Relaxed surfaces of Ni2AlSi (P63/mmc)

Miller indices refer to the conventional cell with roughly a = 3.8 Å, c = 7.6 Å. A slab's termination, or an adsorbate's site, needn't be the most stable one. Unless it was free, the lattice is the bulk crystal's, which may come from another functional.

A (0001) slab (4 Al, 8 Ni and 4 Si atoms), relaxed in r2SCAN with the first 6 atoms held:
16
Lattice="3.8259 0 0 -1.9129 3.3133 0 0 0 27.8457" pbc="T T F"
Ni 0 2.209 12.035
Si 0 0 12.663
Ni 1.913 1.104 13.291
Al 0 2.209 14.554
Ni 1.913 1.104 15.817
Si 0 0 16.445
Al 0 2.209 7.143
Ni 1.913 1.104 8.139
Si 0 0 8.855
Ni 0 2.209 9.532
Al 1.913 1.104 10.77
Ni 0 2.209 17.092
Al 1.913 1.104 18.323
Ni 0 2.209 19.622
Si 0 0 20.267
Ni 1.913 1.104 20.725

A (10-13) slab (24 Al, 48 Ni and 24 Si atoms), relaxed in r2SCAN:
96
Lattice="7.6517 0 0 1.9129 12.4908 0 0 0 26.019" pbc="T T F"
Si 7.654 2.539 7.31
Ni 7.652 0.235 7.839
Si 1.913 7.153 7.838
Si 5.739 7.154 7.843
Ni 3.828 0.209 7.934
Al 1.973 4.249 7.915
Al 5.679 4.247 7.916
Ni 3.826 8.369 7.889
Ni 7.652 8.375 7.879
Ni 3.827 5.893 8.124
Ni 1.903 1.806 8.199
Ni 5.751 1.807 8.2
Ni 7.65 5.915 8.161
Al 1.915 9.978 8.233
Al 5.737 9.985 8.247
Si 3.815 12.036 8.78
Si 7.665 12.042 8.791
Al 3.826 1.708 9.828
Ni 1.912 5.845 9.829
Ni 5.741 5.843 9.832
Ni 3.827 9.981 9.816
Ni 7.652 9.98 9.812
Al 7.654 1.65 9.881
Si 3.825 4.563 9.976
Si 7.653 4.558 9.977
Ni 1.915 11.646 10.103
Ni 1.917 3.316 10.217
Ni 5.736 3.316 10.22
Al 3.827 7.459 10.15
Al 7.652 7.465 10.151
Ni 5.739 11.637 10.159
Si 1.913 9.524 11.01
Si 5.74 9.528 11.023
Ni 1.914 7.367 11.834
Ni 5.737 7.366 11.836
Al 3.824 11.543 11.797
Al 7.655 11.543 11.795
Ni 3.826 3.209 11.875
Ni 7.652 3.2 11.863
Si 1.917 1.938 12.014
Si 5.735 1.938 12.023
Ni 3.825 0.673 12.165
Ni 7.652 0.667 12.169
Al 1.911 4.854 12.177
Al 5.74 4.854 12.179
Ni 3.825 9.008 12.166
Ni 7.653 9.005 12.165
Si 3.825 6.879 13.02
Si 7.653 6.863 12.999
Ni 1.913 0.584 13.85
Al 1.915 8.888 13.842
Al 5.737 8.889 13.84
Ni 5.739 0.579 13.854
Ni 3.824 4.737 13.854
Ni 7.653 4.735 13.853
Si 1.909 11.805 14.005
Si 5.742 11.804 13.996
Ni 7.651 10.534 14.144
Al 3.823 2.199 14.224
Al 7.653 2.199 14.222
Ni 1.912 6.375 14.185
Ni 5.74 6.377 14.183
Ni 3.826 10.542 14.155
Si 1.913 4.219 15.009
Si 5.738 4.214 14.996
Ni 1.909 10.426 15.802
Ni 5.742 10.427 15.799
Ni 1.911 2.096 15.916
Ni 5.739 2.105 15.86
Al 3.826 6.277 15.868
Al 7.651 6.283 15.869
Si 3.825 9.184 16.042
Si 7.652 9.179 16.043
Al 3.823 12.092 16.138
Ni 3.826 3.762 16.207
Ni 7.65 3.761 16.203
Ni 1.914 7.897 16.19
Ni 5.737 7.9 16.187
Al 7.652 12.034 16.191
Si 3.813 1.7 17.228
Si 7.663 1.706 17.239
Al 1.911 3.764 17.786
Al 5.74 3.758 17.772
Ni 1.923 11.937 17.82
Ni 5.726 11.935 17.819
Ni 3.827 7.827 17.858
Ni 7.651 7.85 17.895
Ni 5.737 1.042 18.085
Ni 3.826 5.367 18.14
Ni 7.652 5.374 18.13
Al 1.852 9.494 18.104
Al 5.798 9.495 18.103
Ni 1.913 1.017 18.18
Si 1.913 6.59 18.181
Si 5.739 6.588 18.176
Si 3.823 11.203 18.709

A (10-11) slab (16 Al, 32 Ni and 16 Si atoms), relaxed in r2SCAN:
64
Lattice="3.8259 0 0 0 16.5162 0 0 0 26.1197" pbc="T T F"
Si 0 4.397 7.456
Al 1.913 1.12 7.605
Al 0 9.411 7.628
Ni 1.913 7.963 7.87
Ni 0 16.161 7.86
Si 0 6.761 8.237
Ni 1.913 3.539 8.286
Ni 0 11.842 8.383
Si 1.913 15.043 8.376
Ni 0 2.018 8.745
Ni 1.913 10.259 8.782
Ni 1.913 5.83 9.165
Ni 0 14.138 9.229
Al 1.913 12.573 9.764
Al 0 4.247 9.954
Si 1.913 2.128 10.073
Si 0 10.475 10.079
Al 1.913 8.191 10.276
Al 0 16.469 10.273
Ni 0 6.605 10.701
Ni 1.913 14.872 10.754
Ni 0 2.244 11.334
Ni 1.913 10.538 11.298
Si 1.913 5.61 11.498
Si 0 13.813 11.493
Ni 1.913 0.664 11.817
Ni 0 8.925 11.773
Ni 0 4.583 12.334
Ni 1.913 12.841 12.313
Al 0 11.248 12.831
Al 1.913 2.977 12.863
Si 1.913 9.092 13.043
Si 0 0.778 13.076
Al 0 6.893 13.257
Al 1.913 15.138 13.288
Ni 1.913 5.286 13.786
Ni 0 13.545 13.806
Ni 1.913 0.945 14.347
Ni 0 9.206 14.303
Si 0 4.259 14.622
Si 1.913 12.572 14.627
Ni 1.913 7.625 14.786
Ni 0 15.848 14.822
Ni 1.913 3.265 15.419
Ni 0 11.514 15.365
Al 0 1.678 15.844
Al 1.913 9.917 15.847
Si 0 7.741 16.047
Si 1.913 15.911 16.041
Al 1.913 5.622 16.166
Al 0 13.812 16.356
Ni 1.913 12.248 16.89
Ni 0 4.039 16.955
Ni 0 16.127 17.338
Ni 1.913 7.852 17.375
Si 0 11.343 17.744
Ni 1.913 14.543 17.737
Ni 0 6.331 17.834
Si 1.913 3.108 17.883
Ni 0 1.906 18.25
Ni 1.913 10.224 18.26
Al 1.913 0.458 18.491
Al 0 8.749 18.514
Si 1.913 5.472 18.663

A (11-20) slab (12 Al, 24 Ni and 12 Si atoms), relaxed in r2SCAN:
48
Lattice="6.6266 0 0 0 7.5642 0 0 0 23.5447" pbc="T T F"
Si 3.313 0 6.98
Ni 1.137 0.608 7.017
Ni 1.137 3.174 7.017
Si 3.313 3.782 6.98
Ni 5.49 4.391 7.017
Ni 5.49 6.956 7.017
Al 5.628 1.891 7.088
Al 0.999 5.673 7.088
Si 0 0 8.887
Ni 4.409 0.641 8.934
Al 2.221 1.891 8.862
Ni 4.409 3.141 8.934
Si 0 3.782 8.887
Ni 2.217 4.423 8.934
Al 4.406 5.673 8.862
Ni 2.217 6.923 8.934
Si 3.313 0 10.823
Ni 1.103 0.633 10.81
Al 5.526 1.891 10.832
Ni 1.103 3.149 10.81
Si 3.313 3.782 10.823
Ni 5.524 4.415 10.81
Al 1.1 5.673 10.832
Ni 5.524 6.931 10.81
Si 0 0 12.721
Ni 4.416 0.633 12.735
Al 2.213 1.891 12.713
Ni 4.416 3.149 12.735
Si 0 3.782 12.721
Ni 2.21 4.415 12.735
Al 4.414 5.673 12.713
Ni 2.21 6.931 12.735
Ni 1.096 0.641 14.61
Ni 1.096 3.141 14.61
Ni 5.53 4.423 14.61
Ni 5.53 6.923 14.61
Si 3.313 0 14.658
Al 5.534 1.891 14.683
Si 3.313 3.782 14.658
Al 1.092 5.673 14.683
Ni 4.45 0.608 16.528
Al 2.315 1.891 16.456
Ni 4.45 3.174 16.528
Ni 2.177 4.391 16.528
Al 4.312 5.673 16.456
Ni 2.177 6.956 16.528
Si 0 0 16.564
Si 0 3.782 16.564

A (10-12) slab (20 Al, 40 Ni and 20 Si atoms), relaxed in r2SCAN:
80
Lattice="3.8259 0 0 0 20.1127 0 0 0 26.4439" pbc="T T F"
Ni 0 0.831 7.107
Ni 1.913 2.4 7.199
Ni 1.913 6.777 7.878
Ni 1.913 16.845 7.941
Si 0 5.542 8.034
Al 0 18.465 7.987
Si 1.913 0.374 8.095
Al 0 8.236 8.083
Si 0 15.659 8.101
Si 1.913 11.151 8.488
Ni 1.913 4.421 8.567
Ni 1.913 14.488 8.647
Al 0 2.741 8.68
Al 0 12.914 8.738
Ni 1.913 8.88 9.361
Ni 0 10.531 9.37
Ni 0 0.33 9.532
Ni 1.913 18.764 9.562
Ni 0 4.707 10.259
Al 1.913 6.384 10.256
Ni 0 14.768 10.32
Al 1.913 16.402 10.361
Si 1.913 3.47 10.649
Si 0 8.642 10.724
Si 1.913 13.596 10.758
Si 0 18.58 10.829
Al 1.913 0.611 11.143
Ni 0 2.282 11.127
Al 1.913 10.686 11.166
Ni 0 12.354 11.175
Ni 0 6.647 11.904
Ni 1.913 8.318 11.909
Ni 0 16.63 12.043
Ni 1.913 18.308 12.049
Al 0 4.221 12.735
Ni 1.913 2.525 12.78
Ni 1.913 12.584 12.813
Al 0 14.257 12.829
Si 1.913 6.355 13.137
Si 0 1.323 13.222
Si 0 11.379 13.222
Si 1.913 16.404 13.307
Al 0 8.502 13.614
Ni 1.913 10.175 13.631
Ni 1.913 0.122 13.664
Al 0 18.538 13.709
Ni 1.913 4.451 14.395
Ni 0 6.129 14.401
Ni 1.913 14.441 14.535
Ni 0 16.112 14.54
Ni 0 0.365 15.317
Al 1.913 2.035 15.301
Ni 0 10.405 15.269
Al 1.913 12.073 15.278
Si 0 4.178 15.615
Si 1.913 9.163 15.686
Si 0 14.117 15.72
Si 1.913 19.289 15.794
Al 1.913 6.357 16.082
Ni 0 7.991 16.124
Al 1.913 16.375 16.188
Ni 0 18.052 16.185
Ni 0 2.316 16.912
Ni 1.913 3.995 16.882
Ni 0 12.228 17.074
Ni 1.913 13.879 17.083
Al 0 9.845 17.706
Ni 1.913 8.271 17.796
Al 0 20.018 17.764
Ni 1.913 18.338 17.877
Si 1.913 11.607 17.955
Si 1.913 2.272 18.349
Si 0 7.1 18.343
Al 0 14.523 18.361
Si 0 17.217 18.409
Al 0 4.294 18.457
Ni 1.913 5.914 18.503
Ni 1.913 15.982 18.566
Ni 1.913 0.246 19.244
Ni 0 1.815 19.337

A (10-16) slab (18 Al, 36 Ni and 18 Si atoms), relaxed in r2SCAN:
72
Lattice="3.8259 0 0 0 21.2703 0 0 0 23.803" pbc="T T F"
Ni 1.913 1.527 7.1
Si 0 2.751 7.141
Al 1.913 8.54 7.142
Ni 1.913 15.556 7.151
Ni 1.913 11.074 7.435
Si 1.913 13.365 7.363
Ni 1.913 3.915 7.474
Al 1.913 18.063 7.489
Si 0 10.135 8.068
Ni 0 12.489 8.144
Al 0 5.367 8.197
Ni 0 19.564 8.173
Si 1.913 20.808 8.188
Ni 0 0.803 8.5
Ni 0 7.884 8.489
Al 0 15.001 8.537
Al 1.913 2.297 9.358
Ni 1.913 9.417 9.385
Ni 1.913 16.491 9.39
Si 1.913 7.099 9.473
Si 0 17.761 9.519
Ni 1.913 4.836 9.747
Al 1.913 11.89 9.763
Ni 1.913 19.043 9.775
Ni 0 6.335 10.531
Ni 0 13.391 10.491
Al 0 20.52 10.506
Si 0 4.038 10.741
Si 1.913 14.673 10.786
Ni 0 1.734 10.897
Al 0 8.849 10.891
Ni 0 15.909 10.921
Ni 1.913 3.219 11.699
Ni 1.913 10.313 11.711
Al 1.913 17.406 11.715
Si 1.913 0.938 11.901
Si 0 11.573 11.901
Al 1.913 5.741 12.088
Ni 1.913 12.834 12.092
Ni 1.913 19.928 12.104
Ni 0 0.143 12.906
Ni 0 7.238 12.882
Al 0 14.298 12.912
Si 1.913 8.474 13.017
Si 0 19.109 13.062
Al 0 2.627 13.297
Ni 0 9.756 13.312
Ni 0 16.812 13.272
Ni 1.913 4.104 14.028
Al 1.913 11.257 14.04
Ni 1.913 18.311 14.056
Si 0 5.386 14.284
Si 1.913 16.048 14.33
Ni 1.913 6.656 14.413
Ni 1.913 13.73 14.418
Al 1.913 20.85 14.445
Ni 0 1.074 15.303
Al 0 8.146 15.266
Ni 0 15.263 15.314
Si 1.913 2.339 15.615
Ni 0 3.583 15.63
Al 0 17.78 15.606
Ni 0 10.658 15.659
Si 0 13.012 15.735
Al 1.913 5.084 16.314
Ni 1.913 19.232 16.329
Si 1.913 9.782 16.44
Ni 1.913 12.073 16.368
Ni 1.913 0.349 16.703
Ni 1.913 7.591 16.652
Al 1.913 14.607 16.661
Si 0 20.396 16.662

A (20-23) slab (16 Al, 32 Ni and 16 Si atoms), relaxed in r2SCAN with the first 25 atoms held:
64
Lattice="3.8259 0 0 1.9129 18.1017 0 0 0 25.2882" pbc="T T F"
Si 1.913 14.463 10.567
Ni 3.826 1.26 11.142
Al 1.913 7.296 11.144
Ni 3.826 13.331 11.145
Si 3.826 9.483 11.259
Ni 3.826 5.634 11.373
Al 1.913 11.67 11.374
Ni 3.826 17.705 11.376
Si 1.913 4.502 11.951
Ni 3.826 3.371 12.529
Ni 1.913 9.401 12.527
Al 3.826 15.437 12.528
Si 1.913 17.624 12.644
Al 1.913 1.709 12.759
Ni 3.826 7.745 12.76
Ni 1.913 13.775 12.758
Si 3.826 12.644 13.336
Al 3.826 5.476 13.913
Ni 1.913 11.512 13.914
Ni 3.826 17.543 13.912
Si 1.913 7.663 14.028
Ni 1.913 3.815 14.142
Al 3.826 9.85 14.143
Ni 1.913 15.886 14.145
Si 3.826 2.683 14.72
Ni 1.913 17.3 7.32
Al 1.913 0.694 7.368
Si 3.826 16.098 7.641
Ni 1.913 15.059 8.349
Ni 1.913 3.022 8.504
Ni 3.826 1.361 8.61
Ni 1.913 7.36 8.711
Al 3.826 8.833 8.681
Si 1.913 11.708 8.675
Al 3.826 13.502 8.664
Si 3.826 6.166 9.043
Ni 1.913 5.147 9.744
Ni 3.826 11.233 9.657
Al 1.913 17.21 9.758
Si 1.913 1.398 9.939
Ni 1.913 9.609 9.908
Al 3.826 3.515 9.986
Ni 3.826 15.574 9.969
Al 1.913 13.675 15.151
Ni 1.913 1.538 15.31
Ni 3.826 7.59 15.267
Si 3.826 15.796 15.392
Ni 1.913 5.939 15.499
Al 1.913 17.993 15.538
Ni 3.826 11.99 15.583
Si 1.913 10.888 16.36
Al 1.913 3.678 16.628
Ni 3.826 9.684 16.557
Ni 1.913 15.696 16.716
Al 1.913 8.091 16.808
Ni 3.826 2.035 16.938
Si 3.826 6.069 16.933
Ni 3.826 14.09 16.897
Si 1.913 0.997 17.628
Si 1.913 13.08 17.569
Ni 1.913 5.737 17.972
Al 3.826 16.398 17.974
Ni 1.913 17.906 17.962
Ni 3.826 4.178 18.08

A (21-30) slab (18 Al, 36 Ni and 18 Si atoms), relaxed in r2SCAN:
72
Lattice="7.5642 0 0 0 10.1223 0 0 0 25.2508" pbc="T T F"
Si 5.627 10.11 7.079
Ni 4.401 8.109 7.543
Ni 6.842 8.106 7.542
Al 1.839 7.899 7.591
Ni 0.546 5.806 7.841
Ni 3.132 5.806 7.841
Al 5.621 5.994 7.906
Si 3.691 3.626 8.182
Si 7.553 3.626 8.182
Ni 4.357 1.442 8.539
Ni 6.885 1.444 8.54
Al 1.839 1.401 8.763
Ni 0.599 9.436 9.11
Ni 3.077 9.435 9.111
Al 5.621 9.364 9.372
Si 3.698 7.246 9.507
Si 7.544 7.246 9.507
Al 1.839 5.052 9.854
Ni 4.374 5.067 9.908
Ni 6.869 5.067 9.908
Al 5.621 2.886 10.218
Ni 0.567 2.895 10.298
Ni 3.11 2.895 10.298
Si 3.72 0.732 10.735
Si 7.522 0.732 10.736
Al 1.838 8.704 11.174
Ni 4.333 8.679 11.239
Ni 6.908 8.679 11.24
Ni 0.584 6.508 11.585
Ni 3.094 6.507 11.585
Al 5.621 6.522 11.587
Si 3.763 4.344 11.96
Si 7.479 4.345 11.96
Al 1.839 2.164 12.389
Ni 4.37 2.16 12.376
Ni 6.871 2.16 12.376
Ni 0.588 0.009 12.875
Ni 3.089 0.009 12.875
Al 5.621 0.005 12.862
Si 3.697 7.947 13.291
Si 7.545 7.947 13.291
Al 1.839 5.77 13.664
Ni 4.366 5.784 13.666
Ni 6.877 5.784 13.666
Ni 0.551 3.613 14.011
Ni 3.126 3.613 14.011
Al 5.621 3.588 14.077
Si 3.74 1.437 14.515
Si 7.502 1.437 14.515
Al 1.839 9.406 15.033
Ni 4.35 9.396 14.952
Ni 6.893 9.397 14.953
Ni 0.592 7.224 15.343
Ni 3.087 7.224 15.343
Al 5.621 7.24 15.397
Si 3.762 5.045 15.744
Si 7.48 5.045 15.744
Al 1.838 2.927 15.878
Ni 4.381 2.855 16.141
Ni 6.859 2.856 16.14
Al 5.621 0.768 16.488
Ni 0.575 0.727 16.711
Ni 3.103 0.725 16.711
Si 3.77 8.665 17.069
Si 7.473 8.666 17.069
Al 1.839 6.298 17.345
Ni 4.328 6.485 17.41
Ni 6.914 6.485 17.41
Ni 0.619 4.182 17.708
Ni 3.06 4.186 17.709
Al 5.621 4.393 17.659
Si 1.845 2.182 18.171
